Relaxed structures: LiNbSO

The Li and Nb atoms of LiNbSO were arranged in different patterns on the sites that they share. All patterns used one cell of 16 atoms with 8 of these sites, and the atoms and the lattice relaxed.

LiNbSO (P2221), relaxed in PBE (VASP):
{"group": "P222_1", "cell": {"a": 4.86, "b": 5.424, "c": 4.892}, "sites": [["Li", "2a", 0.186, 0, 0], ["Nb", "2b", 0.1497, 0.5, 0.5], ["O", "2c", 0, 0.2389, 0.75], ["S", "2d", 0.5, 0.2729, 0.25]]}

LiNbSO (Pm), relaxed in PBE (VASP):
{"group": "Pm", "cell": {"a": 5.713, "b": 3.747, "c": 6.083, "beta": 98.45}, "sites": [["Li", "1a", 0.764, 0, 0.1786], ["Li", "1b", 0.8485, 0.5, 0.5593], ["Nb", "1a", 0.3328, 0, 0.7872], ["Nb", "1b", 0.3526, 0.5, 0.1532], ["O", "1b", 0.2281, 0.5, 0.8068], ["O", "1b", 0.6667, 0.5, 0.2614], ["S", "1a", 0.1762, 0, 0.3687], ["S", "1a", 0.7384, 0, 0.7775]]}
